Relaxed surfaces of Sr3CdO4 (Cmmm)

Miller indices refer to the conventional cell with roughly a = 7.1 Å, b = 10.1 Å, c = 3.6 Å. A slab's termination, or an adsorbate's site, needn't be the most stable one. Unless it was free, the lattice is the bulk crystal's, which may come from another functional.

A (010) slab (3 Cd, 12 O and 9 Sr atoms), relaxed in r2SCAN with the first 8 atoms held:
24
Lattice="3.584 0 0 0 7.091 0 0 0 28.0329" pbc="T T F"
O 0 0 12.749
Sr 1.792 1.773 12.76
O 0 3.546 12.771
Sr 1.792 5.318 12.76
Sr 0 0 15.284
O 1.792 1.83 15.284
Cd 0 3.546 15.284
O 1.792 5.261 15.284
O 0 0 7.842
Sr 1.792 1.746 7.756
O 0 3.546 7.79
Sr 1.792 5.345 7.756
Cd 0 0 10.234
O 1.792 1.719 10.222
Sr 0 3.546 10.247
O 1.792 5.372 10.222
O 0 0 17.778
Sr 1.792 1.792 17.829
Sr 1.792 5.299 17.829
O 0 3.546 17.911
Cd 0 0 20.165
O 1.792 1.688 20.312
O 1.792 5.403 20.312
Sr 0 3.546 20.453

A (201) slab (5 Cd, 20 O and 15 Sr atoms), relaxed in r2SCAN:
40
Lattice="7.1347 0 0 -0.0101 7.1347 0 0 0 25.5633" pbc="T T F"
Sr 5.365 1.796 7.686
Sr 1.789 5.367 7.686
O 0.036 0.036 7.83
Sr 1.819 1.822 7.757
O 7.109 3.62 7.76
O 3.61 7.114 7.76
O 3.624 3.63 7.922
Cd 5.311 5.318 7.994
O 5.339 1.788 10.218
O 1.781 5.342 10.218
Sr 0.012 0.012 10.267
Sr 3.56 0.004 10.255
O 1.809 1.811 10.251
Cd 3.535 3.54 10.272
Sr -0.001 3.56 10.255
O 5.33 5.337 10.297
O 3.498 3.502 12.703
O 3.522 0.007 12.782
Cd 1.762 1.764 12.782
Sr 5.329 1.764 12.782
O 0.002 3.522 12.782
Sr 1.757 5.332 12.782
Sr 5.324 5.332 12.782
O 0.026 0.026 12.86
O 1.715 1.718 15.312
O 5.319 1.74 15.345
Sr 3.512 3.517 15.296
Sr 7.098 3.525 15.308
O 1.733 5.322 15.345
O 5.319 5.326 15.266
Sr 3.515 7.103 15.308
Cd 7.113 7.123 15.291
Cd 5.338 5.345 17.569
O 7.024 7.034 17.641
O 3.488 3.492 17.734
Sr 1.704 1.707 17.807
O 7.039 3.549 17.803
O 3.539 7.044 17.803
Sr 5.294 1.733 17.878
Sr 1.725 5.296 17.878
